Relaxed surfaces of HoBiS3 (Pnma)

Miller indices refer to the conventional cell with roughly a = 10.8 Å, b = 3.9 Å, c = 10.9 Å. A slab's termination, or an adsorbate's site, needn't be the most stable one. Unless it was free, the lattice is the bulk crystal's, which may come from another functional.

A (100) slab (4 Bi, 4 Ho and 12 S atoms), relaxed in r2SCAN:
20
Lattice="3.9888 0 0 0 10.6888 0 0 0 25.7207" pbc="T T F"
S 2.992 2.131 7.532
Bi 0.997 0.558 8.209
S 0.997 4.887 8.803
S 2.992 8.992 9.534
Ho 2.992 3.636 10.004
Ho 0.997 7.105 10.24
S 0.997 1.544 10.56
S 2.992 5.906 11.509
Bi 2.992 10.186 11.947
S 0.997 8.496 12.643
S 2.992 3.151 13.078
Bi 0.997 4.841 13.774
S 0.997 0.561 14.212
S 2.992 6.888 15.16
Ho 2.992 1.76 15.481
Ho 0.997 8.981 15.717
S 0.997 3.648 16.186
S 2.992 10.231 16.917
Bi 2.992 5.903 17.512
S 0.997 7.475 18.189
